Relaxed structures: I4/mcm Mo5Si3(110) on F-43m AlP(110)

4 cells of Mo5Si3(110) on 6 of AlP(110), with [001] along [1-1-1]; the film is strained by −1.8% and −3.3% in the plane and +2.0% along its normal. The learned potential PET-MAD placed the film on the substrate, for up to three pairs of terminations. DFT then relaxed up to 6 Å on each side of the interface, with the rest of the substrate held and the rest of the film rigid, and the same atoms of each slab alone.

The interface (60 Al, 80 Mo, 60 P and 48 Si atoms), relaxed in r2SCAN+rVV10:
248
Lattice="7.7267 5.4636 0 -7.7267 10.9272 0 0 0 46.08" pbc="T T F"
P -0.005 1.223 7.027
P -3.868 6.686 7.027
P -0.005 6.686 7.027
P 3.858 6.686 7.027
P -3.868 12.15 7.027
P -0.005 12.15 7.027
Al 1.927 2.326 7.635
Al -1.936 7.79 7.635
Al 1.927 7.79 7.635
Al 5.791 7.79 7.635
Al -1.936 13.253 7.635
Al 1.927 13.253 7.635
Al -0.001 0.003 9.05
Al -3.864 5.466 9.05
Al -0.001 5.466 9.05
Al 3.862 5.466 9.05
Al -3.864 10.93 9.05
Al -0.001 10.93 9.05
P -1.934 4.099 9.144
P 1.93 4.099 9.144
P 5.793 4.099 9.144
P -5.797 9.562 9.144
P -1.934 9.562 9.144
P 1.93 9.562 9.144
P 0 1.342 11.043
P -3.863 6.806 11.043
P 0 6.806 11.043
P 3.863 6.806 11.043
P -3.863 12.269 11.043
P 0 12.269 11.043
Al 1.933 2.717 11.082
Al -1.93 8.181 11.082
Al 1.933 8.181 11.082
Al 5.796 8.181 11.082
Al -1.93 13.644 11.082
Al 1.933 13.644 11.082
Al 0 0 12.989
P -1.932 4.098 12.989
P 1.932 4.098 12.989
P 5.795 4.098 12.989
Al -3.863 5.464 12.989
Al 0 5.464 12.989
Al 3.863 5.464 12.989
P -5.795 9.561 12.989
P -1.932 9.561 12.989
P 1.932 9.561 12.989
Al -3.863 10.927 12.989
Al 0 10.927 12.989
P 0 1.366 14.921
Al -1.932 2.732 14.921
Al 1.932 2.732 14.921
P -3.863 6.83 14.921
P 0 6.83 14.921
P 3.863 6.83 14.921
Al -5.795 8.195 14.921
Al -1.932 8.195 14.921
Al 1.932 8.195 14.921
P -3.863 12.293 14.921
P 0 12.293 14.921
Al -1.932 13.659 14.921
Al 0 0 16.853
P -1.932 4.098 16.853
P 1.932 4.098 16.853
P 5.795 4.098 16.853
Al -3.863 5.464 16.853
Al 0 5.464 16.853
Al 3.863 5.464 16.853
P -5.795 9.561 16.853
P -1.932 9.561 16.853
P 1.932 9.561 16.853
Al -3.863 10.927 16.853
Al 0 10.927 16.853
P 0 1.366 18.784
Al -1.932 2.732 18.784
Al 1.932 2.732 18.784
P -3.863 6.83 18.784
P 0 6.83 18.784
P 3.863 6.83 18.784
Al -5.795 8.195 18.784
Al -1.932 8.195 18.784
Al 1.932 8.195 18.784
P -3.863 12.293 18.784
P 0 12.293 18.784
Al -1.932 13.659 18.784
Al -0.019 5.389 20.633
Al -3.836 10.882 20.645
Al -0.009 0.028 20.748
P -1.999 4.105 20.689
P 1.96 4.12 20.748
P 5.787 4.154 20.708
P -5.807 9.599 20.68
P 1.95 9.564 20.661
Al -0.014 10.896 20.718
Al 3.833 10.965 20.729
Al 3.873 5.532 20.803
P -1.929 9.502 20.823
P 0.048 6.885 22.415
P -3.854 12.369 22.446
Al 2.039 8.119 22.519
P -0.078 1.495 22.636
Al -5.808 8.217 22.579
Al 5.682 8.24 22.624
P -0.018 12.335 22.581
Al -1.899 13.685 22.593
Al 1.914 2.728 22.674
P -3.913 6.832 22.69
Al -1.945 8.111 22.828
P 3.881 6.688 22.94
Al 0.124 5.56 24.247
P 1.704 9.666 24.179
Al -3.579 10.984 24.254
P -1.87 4.403 24.397
P -5.883 9.619 24.467
Al 0.015 11.199 24.658
Al 3.1 11.477 24.838
P -1.77 14.663 24.774
Al 3.85 4.758 24.9
Al -0.109 1.423 24.997
P 2.021 3.078 25.12
P -1.887 8.472 25.251
Mo -0.128 3.885 26.265
Mo -1.789 6.164 26.31
Si 1.058 6.458 26.304
Si 4.837 9.126 26.294
Mo -3.635 12.948 26.328
Si -0.939 13.109 26.346
Mo 0.168 15.589 26.274
Mo 2.173 8.92 26.384
Si -4.803 10.453 26.371
Mo -2.08 10.696 26.357
Mo 1.804 13.412 26.375
Mo 3.687 6.838 26.459
Mo 1.599 1.475 27.241
Mo -0.338 8.342 27.246
Mo -3.474 8.477 27.248
Mo 5.39 4.273 27.294
Mo 2.367 4.481 27.258
Mo 6.207 7.189 27.284
Mo 3.525 11.04 27.398
Mo 0.476 11.258 27.354
Mo 0.033 5.707 28.615
Si 3.573 2.773 28.672
Si 0.391 3.166 28.664
Mo -1.901 4.324 28.68
Si 7.41 5.49 28.66
Si 4.233 5.894 28.724
Si -2.206 6.891 28.712
Mo 1.959 7.056 28.722
Mo -5.758 9.804 28.692
Si -1.561 9.973 28.718
Mo -3.819 11.155 28.71
Mo -1.873 12.528 28.72
Mo 0.029 13.893 28.696
Mo 3.914 8.432 28.764
Si 1.625 9.576 28.755
Si 2.304 12.731 28.761
Mo 1.569 1.483 30.035
Mo 5.422 4.212 30.064
Mo 2.371 4.438 30.058
Mo 6.234 7.176 30.055
Mo -0.369 8.312 30.081
Mo -3.433 8.546 30.067
Mo 3.514 11.035 30.108
Mo 0.427 11.28 30.077
Si 0.984 6.363 30.999
Si 4.887 9.114 31.037
Si -4.808 10.478 31.021
Si -0.933 13.215 31.024
Mo -0.16 3.934 31.1
Mo -1.688 6.09 31.143
Mo 3.694 6.662 31.149
Mo -3.631 12.924 31.129
Mo 0.223 15.66 31.125
Mo 2.165 8.818 31.163
Mo -2.106 10.764 31.151
Mo 1.753 13.504 31.154
Si 0.033 1.601 32.158
Si 1.964 2.967 32.162
Si 3.896 4.333 32.158
Si 5.827 5.698 32.162
Si -3.831 7.064 32.162
Si -1.899 8.43 32.158
Si 0.032 9.796 32.162
Si 1.964 11.162 32.158
Mo 1.762 5.299 33.185
Mo 0.233 7.463 33.186
Mo 5.625 8.031 33.185
Mo -4.033 9.397 33.185
Mo 4.096 10.195 33.186
Mo -5.562 11.56 33.186
Mo -0.17 12.129 33.185
Mo -1.698 14.292 33.186
Si -0.935 5.016 33.312
Si 2.929 7.747 33.312
Si -2.866 11.845 33.312
Si 0.997 14.577 33.312
Mo 3.496 2.848 34.222
Mo 0.43 3.084 34.224
Mo 7.359 5.579 34.222
Mo 4.293 5.816 34.224
Mo -2.299 6.945 34.222
Mo 1.564 9.677 34.222
Mo -1.502 9.914 34.224
Mo 2.362 12.646 34.224
Si 1.617 1.409 35.617
Si 5.48 4.141 35.617
Mo -1.899 4.333 35.616
Si 2.307 4.522 35.615
Mo 0.025 5.696 35.615
Mo 1.964 7.065 35.616
Si 6.17 7.254 35.615
Si -0.315 8.238 35.617
Mo 3.888 8.428 35.615
Si -3.488 8.62 35.615
Mo -5.77 9.794 35.615
Si 3.549 10.97 35.617
Mo -3.831 11.162 35.616
Si 0.375 11.352 35.615
Mo -1.907 12.526 35.615
Mo 0.033 13.894 35.616
Mo 3.51 2.829 37.032
Mo 0.413 3.104 37.027
Mo 7.373 5.561 37.032
Mo 4.276 5.836 37.027
Mo -2.285 6.927 37.032
Mo 1.578 9.659 37.032
Mo -1.519 9.934 37.027
Mo 2.344 12.665 37.027
Mo 1.763 5.297 38.003
Mo 0.229 7.468 38.006
Mo 5.626 8.028 38.003
Mo -4.032 9.394 38.003
Mo 4.092 10.2 38.006
Mo -5.566 11.565 38.006
Mo -0.169 12.126 38.003
Mo -1.703 14.297 38.006
Si -0.935 5.015 38.059
Si 2.928 7.747 38.059
Si -2.867 11.845 38.059
Si 0.996 14.576 38.059
Si 0.025 1.602 39.111
Si 1.959 2.966 39.101
Si 3.889 4.333 39.111
Si 5.822 5.698 39.101
Si -3.836 7.064 39.101
Si -1.906 8.431 39.111
Si 0.027 9.796 39.101
Si 1.957 11.163 39.111

The strained slab of I4/mcm Mo5Si3(110) alone (80 Mo and 48 Si atoms), relaxed in r2SCAN+rVV10:
128
Lattice="7.7267 5.4636 0 -7.7267 10.9272 0 0 0 25.92" pbc="T T F"
Si 0.988 6.409 6.454
Si 4.851 9.14 6.454
Si -4.808 10.507 6.454
Si -0.944 13.238 6.454
Mo -0.214 4.011 6.71
Mo -1.672 6.072 6.711
Mo 3.648 6.744 6.71
Mo 2.19 8.806 6.71
Mo -2.147 10.842 6.71
Mo -3.605 12.904 6.71
Mo 1.716 13.575 6.71
Mo 0.258 15.636 6.71
Mo 1.531 1.544 7.551
Mo 5.394 4.275 7.551
Mo 2.376 4.445 7.551
Mo 6.239 7.177 7.551
Mo -0.401 8.372 7.551
Mo -3.42 8.543 7.551
Mo 3.463 11.104 7.551
Mo 0.444 11.275 7.551
Si 3.547 2.79 9.001
Si 0.36 3.198 9.001
Mo -1.922 4.351 8.959
Si 7.41 5.522 9.001
Mo 0.034 5.734 8.958
Si 4.224 5.93 9.001
Si -2.249 6.888 9
Mo 1.941 7.083 8.959
Mo 3.897 8.466 8.958
Si 1.615 9.62 9
Mo -5.761 9.832 8.959
Si -1.571 10.027 9
Mo -3.854 11.181 8.958
Mo -1.898 12.564 8.958
Si 2.292 12.759 9
Mo 0.01 13.913 8.959
Mo 1.554 1.511 10.327
Mo 5.417 4.242 10.327
Mo 2.353 4.477 10.327
Mo 6.216 7.209 10.327
Mo -0.378 8.34 10.326
Mo -3.442 8.575 10.327
Mo 3.486 11.072 10.326
Mo 0.421 11.307 10.327
Si 0.987 6.409 11.289
Si 4.851 9.14 11.289
Si -4.808 10.507 11.289
Si -0.944 13.238 11.289
Mo -0.182 3.965 11.417
Mo -1.707 6.121 11.416
Mo 3.682 6.697 11.417
Mo 2.157 8.852 11.416
Mo -2.114 10.794 11.417
Mo -3.638 12.95 11.417
Mo 1.75 13.526 11.416
Mo 0.225 15.682 11.417
Si 0.022 1.628 12.432
Si 1.953 2.994 12.436
Si 3.886 4.36 12.432
Si 5.817 5.726 12.436
Si -3.842 7.092 12.436
Si -1.909 8.458 12.432
Si 0.022 9.823 12.436
Si 1.954 11.19 12.432
Mo 1.752 5.326 13.459
Mo 0.223 7.49 13.46
Mo 5.615 8.058 13.459
Mo -4.043 9.424 13.459
Mo 4.086 10.222 13.46
Mo -5.572 11.588 13.46
Mo -0.18 12.156 13.459
Mo -1.709 14.32 13.46
Si -0.945 5.043 13.587
Si 2.918 7.775 13.587
Si -2.877 11.872 13.587
Si 0.987 14.604 13.587
Mo 3.486 2.875 14.496
Mo 0.42 3.112 14.499
Mo 7.349 5.607 14.496
Mo 4.283 5.844 14.499
Mo -2.309 6.973 14.496
Mo 1.554 9.704 14.496
Mo -1.512 9.941 14.499
Mo 2.351 12.673 14.499
Si 1.607 1.436 15.891
Si 5.47 4.168 15.891
Mo -1.909 4.36 15.891
Si 2.296 4.55 15.89
Mo 0.015 5.724 15.89
Mo 1.954 7.092 15.891
Si 6.16 7.282 15.89
Si -0.325 8.265 15.891
Mo 3.878 8.455 15.89
Si -3.499 8.648 15.89
Mo -5.78 9.821 15.89
Si 3.538 10.997 15.891
Mo -3.841 11.19 15.891
Si 0.365 11.379 15.89
Mo -1.917 12.553 15.89
Mo 0.022 13.922 15.891
Mo 3.5 2.857 17.307
Mo 0.402 3.131 17.301
Mo 7.363 5.588 17.307
Mo 4.266 5.863 17.301
Mo -2.295 6.954 17.307
Mo 1.568 9.686 17.307
Mo -1.529 9.961 17.301
Mo 2.334 12.693 17.301
Si -0.946 5.042 18.334
Mo 1.752 5.324 18.278
Mo 0.219 7.495 18.28
Si 2.918 7.774 18.334
Mo 5.616 8.056 18.278
Mo -4.043 9.422 18.278
Mo 4.082 10.227 18.28
Mo -5.577 11.593 18.28
Si -2.877 11.872 18.334
Mo -0.179 12.153 18.278
Mo -1.713 14.325 18.28
Si 0.986 14.604 18.334
Si 0.015 1.629 19.385
Si 1.949 2.994 19.376
Si 3.878 4.361 19.385
Si 5.812 5.725 19.376
Si -3.847 7.091 19.376
Si -1.917 8.458 19.385
Si 0.017 9.823 19.376
Si 1.947 11.19 19.385

The interface (60 Al, 80 Mo, 60 P and 48 Si atoms), relaxed in r2SCAN+rVV10:
248
Lattice="7.7267 5.4636 0 -7.7267 10.9272 0 0 0 46.08" pbc="T T F"
P -0.005 1.223 6.81
P -3.868 6.686 6.81
P -0.005 6.686 6.81
P 3.858 6.686 6.81
P -3.868 12.15 6.81
P -0.005 12.15 6.81
Al 1.927 2.326 7.418
Al -1.936 7.79 7.418
Al 1.927 7.79 7.418
Al 5.791 7.79 7.418
Al -1.936 13.253 7.418
Al 1.927 13.253 7.418
Al -0.001 0.003 8.833
Al -3.864 5.466 8.833
Al -0.001 5.466 8.833
Al 3.862 5.466 8.833
Al -3.864 10.93 8.833
Al -0.001 10.93 8.833
P -1.934 4.099 8.927
P 1.93 4.099 8.927
P 5.793 4.099 8.927
P -5.797 9.562 8.927
P -1.934 9.562 8.927
P 1.93 9.562 8.927
P 0 1.342 10.826
P -3.863 6.806 10.826
P 0 6.806 10.826
P 3.863 6.806 10.826
P -3.863 12.269 10.826
P 0 12.269 10.826
Al 1.933 2.717 10.865
Al -1.93 8.181 10.865
Al 1.933 8.181 10.865
Al 5.796 8.181 10.865
Al -1.93 13.644 10.865
Al 1.933 13.644 10.865
Al 0 0 12.772
P -1.932 4.098 12.772
P 1.932 4.098 12.772
P 5.795 4.098 12.772
Al -3.863 5.464 12.772
Al 0 5.464 12.772
Al 3.863 5.464 12.772
P -5.795 9.561 12.772
P -1.932 9.561 12.772
P 1.932 9.561 12.772
Al -3.863 10.927 12.772
Al 0 10.927 12.772
P 0 1.366 14.704
Al -1.932 2.732 14.704
Al 1.932 2.732 14.704
P -3.863 6.83 14.704
P 0 6.83 14.704
P 3.863 6.83 14.704
Al -5.795 8.195 14.704
Al -1.932 8.195 14.704
Al 1.932 8.195 14.704
P -3.863 12.293 14.704
P 0 12.293 14.704
Al -1.932 13.659 14.704
Al 0 0 16.636
P -1.932 4.098 16.636
P 1.932 4.098 16.636
P 5.795 4.098 16.636
Al -3.863 5.464 16.636
Al 0 5.464 16.636
Al 3.863 5.464 16.636
P -5.795 9.561 16.636
P -1.932 9.561 16.636
P 1.932 9.561 16.636
Al -3.863 10.927 16.636
Al 0 10.927 16.636
P 0 1.366 18.567
Al -1.932 2.732 18.567
Al 1.932 2.732 18.567
P -3.863 6.83 18.567
P 0 6.83 18.567
P 3.863 6.83 18.567
Al -5.795 8.195 18.567
Al -1.932 8.195 18.567
Al 1.932 8.195 18.567
P -3.863 12.293 18.567
P 0 12.293 18.567
Al -1.932 13.659 18.567
P 5.79 4.239 20.4
P 1.929 9.547 20.45
P -1.954 4.043 20.531
P 1.935 4.127 20.454
Al -0.043 5.412 20.465
Al 3.838 5.532 20.546
P -1.913 9.537 20.537
P -5.775 9.556 20.548
Al -3.84 10.897 20.476
Al 0.01 10.929 20.504
Al 3.858 10.899 20.464
Al 0.049 0.05 20.587
Al -1.941 13.775 22.23
Al 1.922 2.699 22.302
Al 1.844 8.094 22.31
P -3.827 12.337 22.338
P -0.031 12.488 22.295
P -0.063 6.737 22.397
P -3.874 6.758 22.412
Al -1.957 8.141 22.469
Al 5.805 8.141 22.483
Al -5.731 8.244 22.539
P 0.038 1.343 22.629
P 3.842 6.828 22.558
P 1.484 9.8 23.807
P 1.934 4.213 24.125
Al 3.657 10.547 24.086
Al -3.686 11.097 24.328
Al -0.424 11.369 24.286
P -2.318 14.634 24.354
P -1.915 3.897 24.539
Al -0.039 5.596 24.462
P -1.949 9.385 24.487
Al 3.834 5.565 24.611
P -5.376 9.444 24.639
Al 0.311 1.267 25.137
Si 6.117 5.346 25.636
Si 0.301 9.291 25.637
Si 2.345 2.623 25.663
Si -3.615 6.746 25.799
Mo -3.67 9.026 26.496
Mo -5.286 11.226 26.488
Mo 1.95 5.005 26.591
Si 3.108 7.483 26.594
Mo 5.866 7.735 26.55
Mo -1.505 13.885 26.582
Si 1.198 14.131 26.554
Mo 4.361 9.879 26.653
Si -2.591 11.527 26.673
Si -0.721 4.709 26.795
Mo 0.424 7.083 26.792
Mo 0.071 11.762 26.819
Mo 0.604 2.732 27.559
Mo 4.498 5.519 27.557
Mo -0.051 16.112 27.554
Mo -2.037 6.639 27.718
Mo 1.84 9.388 27.732
Mo -1.271 9.543 27.7
Mo 2.566 12.309 27.733
Mo -3.962 13.443 27.666
Si 2.546 4.189 29.014
Mo 2.223 6.723 29.031
Si 6.415 6.856 28.99
Mo 4.149 8.066 29.004
Si -3.278 8.314 29.024
Mo -5.55 9.481 28.959
Mo -3.604 10.837 29.001
Si -5.875 12.016 28.972
Si -1.988 14.768 28.984
Mo -1.65 3.955 29.07
Mo 0.286 5.339 29.097
Si -0.029 7.899 29.111
Si 3.823 10.621 29.077
Si 0.593 11.024 29.136
Mo -1.677 12.205 29.074
Mo 0.263 13.577 29.079
Mo 0.675 2.737 30.407
Mo 4.544 5.466 30.407
Mo -2.051 6.606 30.431
Mo 1.834 9.328 30.436
Mo -1.274 9.582 30.414
Mo 2.602 12.317 30.442
Mo -3.984 13.447 30.429
Mo -0.123 16.159 30.429
Si 3.192 7.394 31.35
Si -0.693 4.662 31.384
Si -2.644 11.501 31.363
Si 1.259 14.26 31.36
Mo 2.003 4.961 31.49
Mo 0.477 7.123 31.492
Mo 5.866 7.693 31.49
Mo -3.792 9.059 31.49
Mo 4.34 9.855 31.492
Mo -5.318 11.221 31.492
Mo 0.071 11.79 31.49
Mo -1.455 13.953 31.492
Si 0.274 1.263 32.514
Si 2.205 2.628 32.517
Si 4.137 3.994 32.514
Si 6.068 5.36 32.517
Si -3.59 6.726 32.517
Si -1.658 8.092 32.514
Si 0.273 9.457 32.517
Si 2.205 10.824 32.514
Mo 0.072 3.595 33.542
Mo -1.458 5.758 33.541
Mo 3.935 6.327 33.542
Mo 2.405 8.49 33.541
Mo -1.86 10.425 33.542
Mo -3.39 12.588 33.541
Mo 2.004 13.157 33.542
Mo 0.473 15.319 33.541
Si 1.239 6.042 33.668
Si 5.102 8.774 33.668
Si -4.556 10.14 33.668
Si -0.693 12.871 33.668
Mo 2.603 4.109 34.582
Mo 6.466 6.841 34.582
Mo -0.127 7.975 34.586
Mo -3.192 8.207 34.582
Mo 3.737 10.707 34.586
Mo 0.671 10.938 34.582
Mo -5.922 12.073 34.586
Mo -2.058 14.805 34.586
Si 0.59 2.807 35.961
Mo -1.666 3.985 35.977
Mo 0.277 5.365 35.977
Si 4.453 5.539 35.961
Si -1.979 6.544 35.96
Mo 2.198 6.717 35.977
Mo 4.141 8.097 35.977
Si 1.884 9.276 35.96
Mo -5.518 9.463 35.977
Si -1.342 9.636 35.961
Mo -3.597 10.814 35.977
Mo -1.654 12.195 35.977
Si 2.521 12.368 35.961
Si -3.911 13.374 35.96
Mo 0.266 13.546 35.977
Si -0.047 16.105 35.96
Mo 2.542 4.083 37.373
Mo 6.405 6.814 37.373
Mo -0.066 7.999 37.369
Mo -3.253 8.18 37.373
Mo 3.798 10.731 37.369
Mo 0.61 10.912 37.373
Mo -5.861 12.097 37.369
Mo -1.997 14.829 37.369
Mo 0.072 3.559 38.323
Mo -1.452 5.803 38.322
Mo 3.935 6.29 38.323
Mo 2.411 8.535 38.322
Mo -1.859 10.388 38.323
Mo -3.384 12.632 38.322
Mo 2.004 13.12 38.323
Mo 0.479 15.364 38.322
Si 1.241 6.043 38.399
Si 5.104 8.774 38.399
Si -4.554 10.14 38.399
Si -0.691 12.872 38.399
Si 0.27 1.264 39.344
Si 4.134 3.996 39.344
Si -1.661 8.094 39.344
Si 2.202 10.826 39.344

The strained slab of I4/mcm Mo5Si3(110) alone (80 Mo and 48 Si atoms), relaxed in r2SCAN+rVV10:
128
Lattice="7.7267 5.4636 0 -7.7267 10.9272 0 0 0 26.88" pbc="T T F"
Si 2.213 2.632 6.595
Si 6.076 5.364 6.595
Si -3.582 6.73 6.596
Si 0.281 9.462 6.596
Si -0.684 4.682 7.488
Si 3.179 7.414 7.488
Si -2.616 11.511 7.488
Si 1.247 14.243 7.488
Mo 2.024 4.912 7.66
Mo 0.472 7.183 7.661
Mo 5.887 7.643 7.66
Mo -3.772 9.009 7.66
Mo 4.336 9.915 7.661
Mo -5.323 11.28 7.661
Mo 0.092 11.741 7.66
Mo -1.46 14.012 7.661
Mo 0.62 2.693 8.563
Mo 4.484 5.424 8.563
Mo -1.989 6.671 8.562
Mo 1.875 9.403 8.562
Mo -1.312 9.522 8.563
Mo 2.552 12.254 8.563
Mo -3.92 13.5 8.563
Mo -0.057 16.232 8.563
Mo -1.637 4.006 9.952
Si 2.526 4.18 9.996
Mo 0.267 5.357 9.952
Mo 2.227 6.738 9.952
Si 6.39 6.912 9.996
Si -0.032 7.915 9.996
Mo 4.131 8.089 9.952
Si -3.269 8.278 9.995
Mo -5.528 9.455 9.952
Si 3.832 10.646 9.996
Mo -3.569 10.836 9.952
Si 0.595 11.01 9.995
Si -5.827 12.012 9.996
Mo -1.664 12.187 9.952
Mo 0.295 13.568 9.952
Si -1.963 14.744 9.996
Mo 0.672 2.753 11.338
Mo 4.535 5.485 11.338
Mo -2.041 6.61 11.338
Mo 1.822 9.342 11.338
Mo -1.259 9.583 11.338
Mo 2.604 12.314 11.338
Mo -3.973 13.44 11.338
Mo -0.11 16.172 11.338
Si -0.685 4.682 12.288
Si 3.179 7.413 12.288
Si -2.616 11.511 12.288
Si 1.247 14.243 12.288
Mo 2.011 4.966 12.411
Mo 0.484 7.128 12.413
Mo 5.874 7.698 12.411
Mo -3.784 9.063 12.411
Mo 4.348 9.86 12.413
Mo -5.311 11.226 12.413
Mo 0.079 11.795 12.411
Mo -1.447 13.958 12.413
Si 0.281 1.268 13.435
Si 2.212 2.633 13.439
Si 4.144 3.999 13.435
Si 6.076 5.365 13.439
Si -3.583 6.731 13.439
Si -1.651 8.097 13.435
Si 0.281 9.462 13.439
Si 2.213 10.829 13.435
Mo 0.08 3.6 14.463
Mo -1.451 5.763 14.462
Mo 3.943 6.332 14.463
Mo 2.413 8.495 14.462
Mo -1.852 10.43 14.463
Mo -3.382 12.593 14.462
Mo 2.011 13.162 14.463
Mo 0.481 15.324 14.462
Si 1.246 6.047 14.589
Si 5.11 8.779 14.589
Si -4.549 10.145 14.589
Si -0.685 12.877 14.589
Mo 2.61 4.114 15.504
Mo 6.473 6.846 15.504
Mo -0.119 7.98 15.507
Mo -3.185 8.212 15.504
Mo 3.744 10.712 15.507
Mo 0.678 10.943 15.504
Mo -5.914 12.078 15.507
Mo -2.051 14.81 15.507
Si 0.597 2.812 16.882
Mo -1.658 3.99 16.898
Mo 0.285 5.37 16.898
Si 4.461 5.544 16.882
Si -1.972 6.549 16.881
Mo 2.205 6.722 16.898
Mo 4.148 8.102 16.898
Si 1.892 9.281 16.881
Mo -5.51 9.468 16.898
Si -1.334 9.641 16.882
Mo -3.59 10.819 16.898
Mo -1.647 12.2 16.898
Si 2.529 12.373 16.882
Si -3.903 13.379 16.881
Mo 0.274 13.551 16.898
Si -0.04 16.11 16.881
Mo 2.549 4.088 18.294
Mo 6.413 6.819 18.294
Mo -0.058 8.004 18.29
Mo -3.246 8.185 18.294
Mo 3.805 10.736 18.29
Mo 0.618 10.917 18.294
Mo -5.853 12.102 18.29
Mo -1.99 14.834 18.29
Mo 0.08 3.564 19.244
Mo -1.445 5.808 19.243
Mo 3.943 6.295 19.244
Mo 2.419 8.54 19.243
Mo -1.852 10.393 19.244
Mo -3.376 12.637 19.243
Mo 2.011 13.125 19.244
Mo 0.487 15.369 19.243
Si 1.249 6.048 19.32
Si 5.112 8.779 19.32
Si -4.546 10.145 19.32
Si -0.683 12.877 19.32
Si 0.278 1.269 20.265
Si 4.141 4.001 20.265
Si -1.654 8.099 20.265
Si 2.21 10.831 20.265
